Relaxed structures from a DFT study of interstitial H in amorphous Ga-Zn oxide (Ga:Zn = 1:5)

They can include metastable forms and reference structures, such as a clean host or a free molecule. Learned potentials proposed many of the starting structures, and made any amorphous part.

A periodic cell (Ga12HO78Zn60, charge +1), relaxed in HSE06:
151
Lattice="12.2873 0 0 0 12.2873 0 0 0 12.2873" pbc="T T T"
Zn 11.514 5.64 0.025
O 7.183 8.55 0.033
Zn 8.285 0.523 0.08
Zn 10.144 3.294 0.083
O 9.875 6.982 0.281
O 1.05 6.299 0.39
O 4.974 10.959 0.383
Zn 2.251 12.109 0.43
Zn 11.45 0.622 0.478
Zn 3.751 9.644 0.658
O 3.625 1.166 0.945
O 8.781 2.228 0.944
O 4.181 6.042 1.04
Zn 8.809 5.536 1.13
O 12.253 8.867 1.104
O 1.691 3.457 1.299
Zn 2.428 5.218 1.331
Zn 9.206 10.24 1.333
O 7.675 11.481 1.414
O 10.642 11.468 1.46
O 10.604 4.68 1.564
Zn 5.549 4.752 1.741
Zn 1.413 7.676 1.686
Zn 10.715 7.836 1.818
Zn 4.81 12.167 1.834
Zn 7.215 7.962 1.91
O 7.17 5.96 1.978
O 2.992 8.63 1.971
O 1.614 11.42 2.146
Zn 12.139 3.417 2.211
Zn 12.164 10.468 2.183
O 11.796 1.516 2.257
Zn 2.925 2.369 2.315
O 9.026 8.704 2.515
Zn 4.242 7.218 2.669
O 5.628 8.564 2.751
Zn 8.618 2.585 2.907
O 4.377 3.548 2.983
O 5.913 0.874 3.091
O 2.393 6.224 3.145
Zn 10.446 0.217 3.165
Zn 2.486 10.037 3.242
Ga 7.4 12.022 3.217
Zn 0.821 0.451 3.415
O 7.042 3.573 3.524
O 4.123 11.093 3.538
O 11.155 7.039 3.568
O 8.758 0.795 3.721
Zn 10.483 5.145 3.683
O 0.219 4.434 3.801
Ga 5.641 2.51 3.907
Zn 7.04 5.502 3.946
O 11.783 11.304 3.921
O 2.279 1.591 4.003
O 9.985 3.329 4.042
Ga 5.4 9.816 4.015
Zn 0.676 6.313 4.08
Zn 3.57 4.965 4.161
O 5.155 6.088 4.338
Zn 9.437 8.007 4.284
O 7.014 10.633 4.35
O 1.459 9.011 4.48
O 8.695 6.211 4.647
Zn 3.598 0.327 4.738
Zn 1.126 3.102 4.858
Zn 0.482 10.403 5.375
O 4.965 1.985 5.606
Ga 10.312 2.517 5.6
O 2.706 4.064 5.656
O 5.16 9.043 5.694
Zn 5.062 7.074 6.019
O 0.941 12.279 6.02
O 0.72 6.464 6.072
Zn 1.928 8.069 6.09
O 12.031 2.729 6.164
O 8.919 8.726 6.16
Zn 7.151 9.901 6.23
O 10.104 0.704 6.257
O 4.005 11.709 6.414
Zn 8.322 6.627 6.485
O 8.749 2.831 6.631
Ga 3.778 2.945 6.694
Zn 11.376 6.419 6.88
Zn 3.877 9.816 6.941
O 11.509 10.471 6.934
Ga 11.658 0.042 6.953
Zn 5.522 0.428 7.007
Zn 2.062 5.342 7.039
O 3.295 6.939 7.047
O 7.298 11.922 7.002
Ga 8.503 1.009 7.155
O 6.553 6.538 7.196
O 1.923 9.677 7.237
Zn 2.295 12.059 7.33
Ga 10.096 9.43 7.405
O 2.629 1.839 7.617
O 9.761 5.709 7.555
Zn 0.731 2.481 7.798
O 4.301 4.101 8.005
O 11.203 8.062 8.043
Ga 9.085 3.976 8.06
O 6.65 9.362 8.122
Zn 5.911 5.009 8.309
O 1.236 4.266 8.523
Zn 0.48 9.289 8.532
O 11.953 0.891 8.608
O 5.346 1.011 8.848
H 5.247 9.357 8.751
O 9.486 10.469 8.804
O 7.551 4.243 8.928
Zn 6.823 7.641 8.887
O 4.253 9.22 8.886
Zn 7.594 10.791 8.868
O 8.392 1.245 8.978
O 10.485 3.322 9.004
Zn 3.335 7.43 8.954
Zn 10.35 6.857 9.338
O 2.459 11.891 9.272
Zn 3.503 1.274 9.368
Zn 3 4.174 9.496
Zn 10.262 1.543 9.638
Zn 11.95 4.294 9.739
Ga 6.804 0.886 9.917
O 8.587 7.297 9.929
O 1.671 8.428 9.915
O 5.94 6.286 10.014
Zn 2.935 10.153 9.979
Zn 0.688 12.222 10.012
O 12.03 10.459 10.166
O 3.119 5.974 10.258
Zn 7.705 5.48 10.405
O 11.77 6.13 10.355
Ga 10.229 10.873 10.457
O 7.32 11.493 10.615
O 3.046 2.638 10.706
Zn 1.354 6.687 10.775
O 10.085 0.335 11.171
Zn 4.745 5.8 11.47
O 6.521 1.563 11.578
O 11.87 3.513 11.558
Ga 8.785 8.117 11.577
Zn 0.62 9.444 11.612
O 8.637 4.523 11.736
O 9.641 9.717 11.717
O 0.809 0.754 11.756
Zn 1.357 2.644 11.838
O 2.336 10.357 11.795
Zn 4.594 2.304 11.963
Zn 6.674 10.41 12.123
Zn 7.302 3.219 12.154
O 5.52 4.001 12.221

A periodic cell (Ga12HO78Zn60, charge +1), relaxed in r2SCAN:
151
Lattice="12.2873 0 0 0 12.2873 0 0 0 12.2873" pbc="T T T"
Zn 10.176 3.329 0.025
Zn 8.352 0.631 0.11
Zn 11.386 5.87 0.064
O 7.151 8.624 0.073
O 9.789 7.065 0.335
Zn 2.367 12.005 0.312
Zn 11.472 0.647 0.376
O 0.993 6.222 0.431
O 4.985 10.932 0.551
Zn 3.802 9.552 0.68
O 3.63 1.139 0.893
O 8.774 2.349 0.946
Zn 8.759 5.53 1.095
O 4.194 5.99 1.074
O 12.267 8.82 1.131
O 1.663 3.414 1.193
Zn 2.447 5.158 1.291
Zn 9.212 10.264 1.307
O 7.713 11.535 1.347
O 10.652 11.503 1.421
O 10.643 4.695 1.485
Zn 1.434 7.606 1.691
Zn 5.591 4.676 1.756
Zn 10.682 7.899 1.868
Zn 7.225 7.999 1.926
O 7.164 5.99 1.988
O 2.998 8.584 2.023
O 1.634 11.384 2.047
Zn 4.699 12.177 1.953
Zn 12.161 10.489 2.089
O 11.784 1.547 2.171
Zn 2.911 2.335 2.245
Zn 12.171 3.441 2.153
O 9.022 8.775 2.56
Zn 4.263 7.171 2.701
O 5.64 8.543 2.818
Zn 8.569 2.645 2.892
O 5.938 0.926 3.015
O 4.319 3.515 2.96
Zn 10.454 0.259 3.109
O 2.347 6.184 3.118
Ga 7.398 12.082 3.126
Zn 0.845 0.487 3.207
Zn 2.438 10.042 3.199
O 6.966 3.62 3.467
Zn 10.543 5.123 3.638
O 11.132 6.996 3.583
O 4.03 11.153 3.621
O 8.767 0.829 3.68
O 0.229 4.383 3.818
O 2.262 1.569 3.946
Ga 5.593 2.499 3.91
O 11.838 11.36 3.858
O 9.967 3.367 4.029
Zn 7.007 5.542 3.964
Ga 5.335 9.878 3.976
Zn 3.498 4.904 4.127
Zn 0.691 6.281 4.12
O 5.084 6.043 4.33
Zn 9.427 8.004 4.306
O 6.952 10.683 4.279
O 1.694 9.073 4.684
Zn 1.158 3.016 4.82
O 8.55 6.329 4.762
Zn 3.205 0.178 5.017
H 3.594 9.03 5.261
Zn 0.457 10.395 5.286
Ga 10.334 2.473 5.548
O 4.549 8.924 5.483
O 4.993 2.021 5.625
O 2.666 4.046 5.663
Zn 4.856 6.892 6.046
Zn 7.618 10.245 6.035
O 1.271 12.13 5.988
O 12.12 2.363 6.09
O 0.658 6.512 6.085
O 9.082 8.882 6.097
O 10.159 0.665 6.204
Zn 1.855 8.125 6.377
O 4.152 11.566 6.541
O 8.786 2.848 6.579
Zn 8.165 6.785 6.588
Ga 3.796 2.959 6.707
Ga 11.874 0.222 6.798
Zn 11.278 6.498 6.828
Zn 5.587 0.524 6.913
O 11.622 10.608 6.882
O 7.386 12.036 6.902
Zn 1.971 5.307 7.046
O 3.199 6.845 7.133
Ga 8.627 1.047 7.205
O 6.374 6.646 7.238
Ga 10.231 9.561 7.392
Zn 4.662 9.858 7.367
O 9.678 5.829 7.543
Zn 2.366 11.521 7.46
O 2.686 1.799 7.589
O 6.615 9.451 7.592
O 2.023 9.567 7.641
Zn 0.839 2.463 7.828
Ga 9.085 4.037 7.984
O 4.309 4.133 8.006
O 11.216 8.115 8.064
Zn 5.903 5.045 8.356
O 1.233 4.247 8.539
O 12.078 0.89 8.572
Zn 0.457 9.226 8.716
O 5.435 1.078 8.775
O 10.568 3.338 8.752
O 9.449 10.5 8.772
Zn 7.508 10.613 8.77
O 7.578 4.315 8.903
Zn 6.204 7.887 8.864
O 8.505 1.29 9.014
Zn 3.268 7.353 9.042
O 4.446 8.916 9.102
Zn 3.571 1.195 9.281
Zn 10.308 6.902 9.336
O 2.595 11.787 9.368
Zn 3.029 4.101 9.499
Zn 10.425 1.658 9.689
Zn 11.919 4.257 9.732
Ga 6.884 0.846 9.848
O 8.558 7.423 9.891
O 5.911 6.312 10.045
Zn 3.047 9.96 9.958
Zn 0.767 12.157 9.952
O 1.564 8.286 10.088
O 12.018 10.454 10.202
Zn 7.747 5.643 10.32
O 3.092 5.863 10.327
O 11.669 6.056 10.4
Ga 10.207 10.912 10.427
O 7.187 11.374 10.446
O 3.082 2.545 10.665
Zn 1.315 6.517 10.813
O 10.061 0.367 11.159
O 11.757 3.034 11.287
O 6.63 1.534 11.528
Zn 4.753 5.757 11.495
Ga 8.722 8.188 11.549
Zn 0.664 9.372 11.621
O 0.876 0.621 11.729
Zn 1.371 2.522 11.744
O 8.667 4.599 11.652
O 9.625 9.764 11.706
O 2.42 10.227 11.777
Zn 4.646 2.237 11.917
Zn 7.333 3.271 12.003
Zn 6.647 10.495 12.095
O 5.528 3.956 12.211

A periodic cell (Ga12HO78Zn60, charge +1), relaxed in HSE06:
151
Lattice="12.2873 0 0 0 12.2873 0 0 0 12.2873" pbc="T T T"
Zn 10.159 3.339 0.022
Zn 8.341 0.641 0.111
Zn 11.394 5.864 0.053
O 7.166 8.626 0.079
O 9.804 7.067 0.342
Zn 2.366 12.007 0.31
Zn 11.475 0.647 0.361
O 0.996 6.228 0.436
O 5 10.909 0.588
Zn 3.8 9.543 0.665
O 3.64 1.132 0.891
O 8.765 2.353 0.948
Zn 8.758 5.541 1.08
O 4.197 5.992 1.08
O 12.274 8.817 1.147
O 1.7 3.411 1.188
Zn 2.445 5.169 1.298
Zn 9.209 10.27 1.304
O 7.718 11.543 1.349
O 10.659 11.499 1.405
O 10.65 4.693 1.48
Zn 1.436 7.602 1.71
Zn 5.588 4.68 1.758
Zn 10.688 7.893 1.883
Zn 7.227 8.001 1.93
O 7.169 5.988 1.99
O 3.004 8.583 2.02
O 1.641 11.373 2.042
Zn 4.704 12.177 1.961
Zn 12.205 3.431 2.109
Zn 12.164 10.497 2.084
O 11.79 1.545 2.155
Zn 2.934 2.33 2.247
O 9.035 8.779 2.559
Zn 4.267 7.176 2.702
O 5.648 8.538 2.837
Zn 8.566 2.638 2.906
O 5.941 0.926 3.029
O 4.325 3.515 2.97
Zn 10.46 0.261 3.086
O 2.327 6.191 3.119
Ga 7.397 12.083 3.127
Zn 0.847 0.483 3.184
Zn 2.457 10.037 3.194
O 6.965 3.62 3.472
Zn 10.586 5.085 3.583
O 11.124 6.973 3.592
O 4.037 11.152 3.632
O 8.773 0.818 3.67
O 0.245 4.351 3.791
O 11.841 11.366 3.849
O 2.261 1.557 3.939
Ga 5.599 2.502 3.915
O 9.958 3.368 4.045
Zn 6.995 5.543 3.964
Ga 5.338 9.879 3.975
Zn 3.492 4.908 4.119
Zn 0.68 6.244 4.137
O 5.066 6.048 4.333
Zn 9.411 7.998 4.308
O 6.95 10.685 4.272
O 1.714 9.106 4.704
Zn 1.164 2.999 4.823
O 8.491 6.371 4.787
Zn 3.191 0.167 5.025
H 3.594 9.057 5.269
Zn 0.449 10.41 5.279
O 4.544 8.935 5.484
O 5.008 2.046 5.631
Ga 10.337 2.483 5.557
O 2.663 4.049 5.658
Zn 4.847 6.899 6.048
Zn 7.628 10.252 6.026
O 1.263 12.139 5.998
O 12.116 2.376 6.095
O 0.647 6.503 6.089
O 9.097 8.908 6.095
O 10.16 0.682 6.206
Zn 1.854 8.121 6.37
O 8.794 2.854 6.589
Zn 8.146 6.784 6.612
O 4.146 11.566 6.553
Ga 3.801 2.974 6.7
Ga 11.866 0.222 6.798
Zn 11.265 6.519 6.829
Zn 5.581 0.536 6.907
O 11.608 10.62 6.869
O 7.382 12.046 6.881
Zn 1.962 5.301 7.044
O 3.186 6.842 7.134
Ga 8.617 1.052 7.185
O 6.352 6.655 7.252
Ga 10.234 9.571 7.391
Zn 4.7 9.864 7.36
Zn 2.354 11.477 7.45
O 9.674 5.826 7.549
O 2.694 1.814 7.572
O 6.634 9.456 7.599
O 1.987 9.545 7.661
Zn 0.849 2.455 7.818
Ga 9.082 4.039 7.993
O 4.309 4.139 7.999
O 11.205 8.121 8.065
Zn 5.898 5.052 8.366
O 1.226 4.239 8.541
O 12.07 0.888 8.567
Zn 0.441 9.204 8.748
O 5.434 1.078 8.77
O 10.542 3.338 8.789
O 9.466 10.502 8.78
Zn 7.534 10.627 8.763
O 7.574 4.318 8.899
Zn 6.181 7.89 8.87
O 8.49 1.266 8.994
Zn 3.254 7.357 9.039
O 4.437 8.918 9.09
Zn 3.565 1.188 9.255
Zn 10.313 6.896 9.338
O 2.581 11.788 9.352
Zn 3.026 4.096 9.486
Zn 10.397 1.624 9.647
Zn 11.916 4.239 9.746
Ga 6.874 0.841 9.841
O 8.576 7.415 9.916
Zn 3.035 9.966 9.937
Zn 0.762 12.155 9.949
O 5.91 6.316 10.055
O 1.565 8.278 10.109
O 12.019 10.451 10.22
Zn 7.745 5.645 10.312
O 3.092 5.856 10.323
O 11.678 6.049 10.392
Ga 10.214 10.908 10.437
O 7.158 11.372 10.435
O 3.092 2.537 10.652
Zn 1.321 6.505 10.82
O 10.06 0.365 11.148
O 11.782 3.075 11.338
O 6.635 1.536 11.513
Zn 4.747 5.749 11.496
Ga 8.733 8.186 11.562
Zn 0.682 9.371 11.636
O 0.881 0.623 11.721
Zn 1.39 2.518 11.745
O 8.656 4.6 11.653
O 9.619 9.766 11.704
O 2.436 10.231 11.765
Zn 4.646 2.236 11.908
Zn 7.326 3.269 12.013
Zn 6.647 10.496 12.095
O 5.525 3.952 12.221

A periodic cell (Ga12HO78Zn60, charge +1), relaxed in r2SCAN:
151
Lattice="12.2873 0 0 0 12.2873 0 0 0 12.2873" pbc="T T T"
Zn 10.185 3.338 0.019
O 7.146 8.466 0.079
Zn 8.318 0.606 0.22
O 9.895 6.978 0.232
O 1.101 6.284 0.313
O 4.976 10.944 0.406
Zn 2.216 12.152 0.438
Zn 11.432 0.676 0.49
Zn 3.65 9.715 0.606
O 3.647 1.16 0.94
O 8.812 2.341 0.936
O 4.213 6.02 1.007
O 12.166 8.943 1.039
Zn 8.835 5.518 1.105
O 1.713 3.465 1.299
Zn 2.43 5.24 1.375
Zn 1.389 7.792 1.39
Zn 9.237 10.244 1.366
O 7.69 11.489 1.413
O 10.65 4.713 1.526
O 10.632 11.524 1.459
Zn 5.583 4.732 1.7
Zn 10.72 7.812 1.78
O 2.935 8.646 1.925
Zn 4.776 12.129 1.877
O 7.199 5.895 1.982
Zn 7.199 7.905 1.963
Zn 12.145 3.438 2.243
Zn 12.177 10.512 2.155
O 1.639 11.442 2.185
O 11.831 1.529 2.292
Zn 2.962 2.387 2.312
O 9.023 8.678 2.478
Zn 4.187 7.223 2.619
O 5.599 8.482 2.818
Zn 8.69 2.63 2.904
O 4.457 3.534 2.953
O 5.915 0.848 3.09
Zn 10.478 0.235 3.212
O 2.552 6.186 3.197
Ga 7.41 12.022 3.243
Zn 2.474 10.012 3.274
Zn 0.847 0.471 3.47
O 11.256 7.118 3.536
O 7.131 3.52 3.634
O 4.124 11.063 3.56
O 8.775 0.819 3.674
Zn 10.564 5.219 3.681
O 0.295 4.554 3.769
Ga 5.691 2.484 3.922
O 11.796 11.278 3.923
O 2.308 1.634 4.011
O 10.112 3.36 3.989
Zn 7.136 5.447 3.968
Zn 0.809 6.463 4.053
Ga 5.399 9.78 4.06
Zn 3.7 4.936 4.203
Zn 9.527 8.047 4.244
O 7.075 10.53 4.251
O 5.303 5.986 4.433
O 8.822 6.199 4.586
O 1.523 8.977 4.569
Zn 3.558 0.309 4.762
Zn 1.185 3.217 4.83
Zn 0.496 10.384 5.379
O 4.953 1.966 5.601
Ga 10.411 2.606 5.588
O 2.764 4.096 5.701
O 5.184 9.065 5.762
Zn 5.145 7.112 5.966
O 0.981 12.278 5.991
O 0.828 6.5 6.096
O 8.998 8.746 6.052
O 10.178 0.774 6.173
O 12.128 2.822 6.173
Zn 2.041 8.096 6.223
Zn 7.303 10.149 6.193
Zn 8.42 6.673 6.407
O 3.989 11.659 6.414
O 7.286 12.187 6.459
O 8.835 2.922 6.602
Ga 3.803 2.931 6.71
Ga 11.694 0.099 6.931
Zn 5.529 0.402 6.913
Zn 11.467 6.414 6.878
Ga 8.518 1.075 7.009
O 11.527 10.519 6.969
Zn 2.16 5.394 7.099
O 3.456 6.945 7.136
Zn 3.967 9.781 7.094
O 6.667 6.631 7.169
Ga 10.119 9.426 7.336
O 1.967 9.701 7.346
Zn 2.287 11.958 7.351
O 9.82 5.749 7.535
O 2.708 1.789 7.659
Zn 0.831 2.475 7.795
O 11.207 8.076 8.015
O 4.42 4.02 8.052
Ga 9.114 4.04 8.054
O 7.063 9.607 8.063
Zn 5.965 5.073 8.163
O 1.322 4.26 8.536
Zn 0.421 9.335 8.539
O 11.955 0.96 8.587
Zn 6.927 7.827 8.745
H 8.315 10.171 8.651
O 9.328 10.389 8.743
O 5.369 0.386 8.912
O 8.41 1.155 8.856
O 7.552 4.308 8.9
Zn 4.019 7.281 9.022
O 4.346 9.276 9.05
O 10.453 3.358 9.064
Zn 10.36 6.878 9.331
Zn 5.836 10.492 9.296
O 2.396 11.834 9.293
Zn 3.563 1.121 9.389
Zn 3.08 4.123 9.516
Zn 10.23 1.558 9.606
Zn 12 4.279 9.694
Ga 6.963 0.62 9.88
O 5.838 6.461 9.862
O 8.576 7.348 9.896
Zn 2.778 10.013 9.954
Zn 0.637 12.249 10.014
O 1.391 8.53 10.064
O 11.835 10.588 10.105
O 3.166 5.965 10.227
Zn 7.67 5.586 10.337
O 11.794 6.121 10.296
Ga 10.021 10.919 10.43
O 7.183 11.164 10.513
Zn 1.398 6.697 10.641
O 3.116 2.552 10.68
O 9.924 0.378 11.158
Zn 4.766 5.775 11.449
O 6.655 1.49 11.47
O 11.921 3.543 11.531
Zn 0.44 9.532 11.534
Ga 8.756 8.118 11.589
O 8.635 4.591 11.651
O 9.579 9.74 11.73
O 0.767 0.801 11.757
Zn 1.402 2.665 11.829
O 2.218 10.426 11.796
Zn 4.656 2.245 11.95
Zn 7.351 3.223 11.955
O 5.556 3.971 12.142
Zn 6.704 10.357 12.247
Zn 11.553 5.651 12.256

A periodic cell (Ga12HO78Zn60, charge +1), relaxed in HSE06:
151
Lattice="12.2873 0 0 0 12.2873 0 0 0 12.2873" pbc="T T T"
Zn 10.162 3.364 0.022
O 7.153 8.475 0.085
Zn 8.308 0.615 0.214
O 9.895 6.987 0.231
O 1.099 6.293 0.323
O 4.977 10.925 0.443
Zn 2.229 12.146 0.417
Zn 11.431 0.666 0.465
Zn 3.642 9.702 0.592
O 3.653 1.159 0.937
O 8.797 2.346 0.938
O 4.213 6.023 1.009
O 12.172 8.941 1.047
Zn 8.828 5.536 1.089
O 1.729 3.466 1.292
Zn 2.429 5.247 1.374
Zn 1.382 7.789 1.421
Zn 9.233 10.248 1.358
O 7.696 11.496 1.413
O 10.641 11.514 1.444
O 10.643 4.72 1.524
Zn 5.578 4.74 1.702
Zn 10.719 7.818 1.784
O 2.936 8.646 1.929
Zn 4.77 12.13 1.891
O 7.199 5.897 1.988
Zn 7.195 7.911 1.966
Zn 12.184 10.52 2.148
Zn 12.156 3.446 2.212
O 1.651 11.431 2.163
O 11.824 1.538 2.256
Zn 2.976 2.388 2.307
O 9.03 8.683 2.48
Zn 4.184 7.228 2.614
O 5.601 8.478 2.84
Zn 8.68 2.62 2.917
O 4.459 3.534 2.959
O 5.92 0.852 3.094
Zn 10.481 0.245 3.178
O 2.535 6.189 3.194
Ga 7.409 12.024 3.241
Zn 2.489 10.014 3.271
Zn 0.851 0.484 3.404
O 11.258 7.102 3.534
O 7.124 3.515 3.646
O 4.13 11.065 3.576
O 8.78 0.806 3.667
Zn 10.558 5.202 3.667
O 0.289 4.522 3.766
Ga 5.688 2.483 3.924
O 11.809 11.311 3.907
O 2.304 1.623 3.999
O 10.102 3.35 4.001
Zn 7.131 5.442 3.969
Zn 0.795 6.413 4.073
Ga 5.404 9.783 4.067
Zn 3.695 4.942 4.197
Zn 9.526 8.033 4.24
O 7.071 10.54 4.251
O 5.296 5.984 4.438
O 8.816 6.197 4.591
O 1.532 9.022 4.592
Zn 3.55 0.304 4.775
Zn 1.184 3.194 4.836
Zn 0.476 10.415 5.366
O 4.95 1.974 5.602
Ga 10.41 2.599 5.593
O 2.76 4.093 5.695
O 5.187 9.067 5.762
Zn 5.148 7.115 5.969
O 0.98 12.279 6.018
O 0.826 6.503 6.103
O 9.011 8.747 6.055
O 10.176 0.776 6.185
O 12.123 2.806 6.173
Zn 2.027 8.109 6.229
Zn 7.313 10.157 6.194
Zn 8.427 6.674 6.411
O 3.992 11.657 6.425
O 7.285 12.195 6.463
O 8.843 2.918 6.612
Ga 3.802 2.938 6.703
Ga 11.691 0.1 6.935
Zn 5.527 0.415 6.911
Zn 11.468 6.433 6.893
Ga 8.518 1.075 7.009
O 11.519 10.523 6.965
Zn 2.164 5.395 7.092
O 3.454 6.951 7.136
Zn 3.981 9.776 7.104
O 6.67 6.631 7.17
Ga 10.118 9.432 7.339
O 1.982 9.689 7.39
Zn 2.289 11.931 7.358
O 9.823 5.746 7.541
O 2.719 1.794 7.651
Zn 0.841 2.469 7.785
O 4.416 4.032 8.035
O 11.197 8.083 8.022
Ga 9.12 4.04 8.056
O 7.077 9.608 8.068
Zn 5.972 5.07 8.163
O 1.316 4.255 8.534
O 11.954 0.957 8.587
Zn 0.41 9.331 8.552
Zn 6.931 7.825 8.743
H 8.324 10.168 8.657
O 9.331 10.385 8.751
O 5.378 0.389 8.91
O 8.408 1.149 8.851
O 7.557 4.307 8.894
Zn 4.017 7.274 9.021
O 10.444 3.361 9.076
O 4.363 9.271 9.061
Zn 10.356 6.878 9.337
Zn 5.846 10.503 9.285
O 2.397 11.838 9.297
Zn 3.563 1.121 9.372
Zn 3.077 4.117 9.501
Zn 10.229 1.549 9.586
Zn 11.995 4.273 9.705
Ga 6.965 0.622 9.876
O 5.835 6.458 9.861
O 8.576 7.347 9.909
Zn 2.77 10.003 9.925
Zn 0.638 12.244 10.009
O 1.385 8.522 10.072
O 11.834 10.587 10.112
O 3.163 5.957 10.229
Zn 7.668 5.586 10.324
O 11.793 6.114 10.295
Ga 10.025 10.918 10.434
O 7.176 11.175 10.52
O 3.124 2.55 10.672
Zn 1.399 6.694 10.652
O 9.927 0.376 11.152
Zn 4.759 5.769 11.449
O 6.656 1.496 11.457
O 11.915 3.536 11.544
Zn 0.452 9.531 11.538
Ga 8.754 8.123 11.594
O 0.775 0.796 11.749
O 8.618 4.596 11.652
O 9.573 9.74 11.723
Zn 1.403 2.657 11.831
O 2.232 10.418 11.778
Zn 4.657 2.245 11.941
Zn 7.342 3.224 11.975
O 5.553 3.973 12.152
Zn 11.557 5.654 12.254
Zn 6.7 10.367 12.251

A periodic cell (Ga12HO78Zn60, charge -1), relaxed in r2SCAN:
151
Lattice="12.2873 0 0 0 12.2873 0 0 0 12.2873" pbc="T T T"
Zn 11.432 5.8 0.056
Zn 8.29 0.568 0.157
O 7.228 8.545 0.158
O 9.824 6.985 0.331
Zn 11.478 0.633 0.406
O 1.016 6.253 0.447
Zn 2.322 11.992 0.411
O 4.953 10.906 0.476
Zn 3.756 9.553 0.735
O 3.65 1.1 0.914
O 8.739 2.311 0.94
O 4.206 6.028 1.044
O 1.756 3.401 1.11
Zn 8.783 5.467 1.072
O 12.268 8.855 1.1
Zn 2.46 5.181 1.3
O 10.684 4.552 1.376
Zn 9.216 10.226 1.404
O 7.688 11.479 1.44
O 10.636 11.493 1.426
Zn 5.577 4.721 1.739
Zn 1.381 7.628 1.761
Zn 10.708 7.893 1.805
Zn 4.74 12.109 1.932
Zn 12.272 3.334 2.028
O 7.203 5.915 1.998
Zn 7.288 7.94 2.049
O 2.968 8.585 2.07
Zn 12.16 10.486 2.126
O 1.632 11.37 2.145
O 11.848 1.476 2.209
Zn 2.932 2.32 2.243
O 9.091 8.713 2.634
Zn 4.26 7.174 2.713
O 5.641 8.536 2.785
Zn 8.574 2.603 2.899
O 4.355 3.512 2.938
Zn 10.442 0.264 3.114
O 5.914 0.889 3.057
O 2.422 6.16 3.122
Ga 7.362 12.018 3.242
O 11.266 6.787 3.295
Zn 2.448 10.013 3.331
Zn 0.846 0.404 3.411
Zn 10.727 4.969 3.437
O 7.021 3.579 3.571
O 4.079 11.094 3.588
O 8.748 0.799 3.685
O 0.384 4.303 3.657
Ga 5.611 2.497 3.911
O 11.75 11.322 3.883
O 2.317 1.54 3.953
O 10.005 3.338 3.99
Zn 7.058 5.511 4.002
Zn 0.741 6.234 4.112
Ga 5.291 9.735 4.106
Zn 3.541 4.888 4.16
O 5.126 6.002 4.319
O 6.91 10.607 4.337
Zn 9.665 7.901 4.363
O 1.375 9 4.527
Zn 1.206 3.005 4.806
O 8.446 6.487 4.807
Zn 3.517 0.265 4.876
H 10.938 8.201 5.395
Zn 0.281 10.321 5.352
O 4.548 8.861 5.546
O 4.913 1.976 5.586
Ga 10.387 2.591 5.586
O 2.688 4.046 5.685
O 0.677 6.485 6.032
Zn 4.899 6.985 5.982
O 1.033 12.182 5.991
O 12.131 2.683 6.127
Zn 2.106 8.158 6.104
O 10.171 0.798 6.25
Zn 7.468 10.342 6.184
O 8.789 8.943 6.428
Zn 11.192 6.941 6.517
O 4.093 11.614 6.49
O 8.803 2.972 6.558
Zn 8.148 6.999 6.642
O 7.349 12.264 6.616
Ga 3.78 2.947 6.724
Ga 11.743 0.133 6.925
Zn 5.553 0.478 6.967
Zn 1.855 5.321 7.025
O 11.481 10.574 6.982
O 3.192 6.799 7.097
Ga 8.567 1.179 7.158
O 6.342 6.721 7.275
Zn 4.424 9.79 7.277
Zn 2.3 11.621 7.335
O 2.005 9.612 7.432
O 9.735 5.939 7.483
Ga 10.097 9.533 7.549
O 2.674 1.763 7.591
Zn 0.828 2.434 7.794
O 6.426 9.656 7.773
Ga 9.121 4.2 7.928
O 4.399 4.014 8.063
O 11.216 8.168 8.153
Zn 5.904 5.1 8.319
O 12.017 0.92 8.623
O 1.271 4.205 8.551
Zn 0.504 9.258 8.598
O 5.409 0.915 8.845
O 10.486 3.385 8.814
Zn 6.029 7.936 8.846
O 7.592 4.38 8.852
O 9.382 10.526 8.924
O 8.453 1.25 8.99
Zn 3.15 7.334 8.973
O 4.297 8.896 9.102
Zn 7.473 10.423 9.069
Zn 3.542 1.144 9.289
Zn 10.374 6.814 9.269
O 2.522 11.759 9.296
Zn 3.051 4.097 9.489
Zn 10.348 1.671 9.684
Zn 11.947 4.222 9.699
Ga 6.885 0.781 9.892
O 8.647 7.408 9.916
O 1.538 8.316 10.036
Zn 3.021 9.996 10.002
Zn 0.742 12.16 9.97
O 5.915 6.351 10.053
O 12.004 10.471 10.202
Zn 7.758 5.673 10.291
O 3.077 5.861 10.313
O 11.715 6.01 10.405
Ga 10.211 10.921 10.532
O 3.095 2.514 10.645
O 7.279 11.379 10.659
Zn 1.317 6.551 10.822
O 10.047 0.394 11.201
O 11.774 3.001 11.267
O 6.589 1.53 11.539
Zn 4.746 5.784 11.473
O 8.64 4.561 11.621
Ga 8.783 8.145 11.576
Zn 0.632 9.377 11.592
Zn 1.386 2.499 11.689
O 0.881 0.604 11.753
O 9.667 9.729 11.793
O 2.383 10.237 11.809
Zn 4.628 2.221 11.925
Zn 7.298 3.262 11.999
Zn 10.137 3.251 12.231
O 5.498 3.954 12.209
Zn 6.667 10.382 12.249
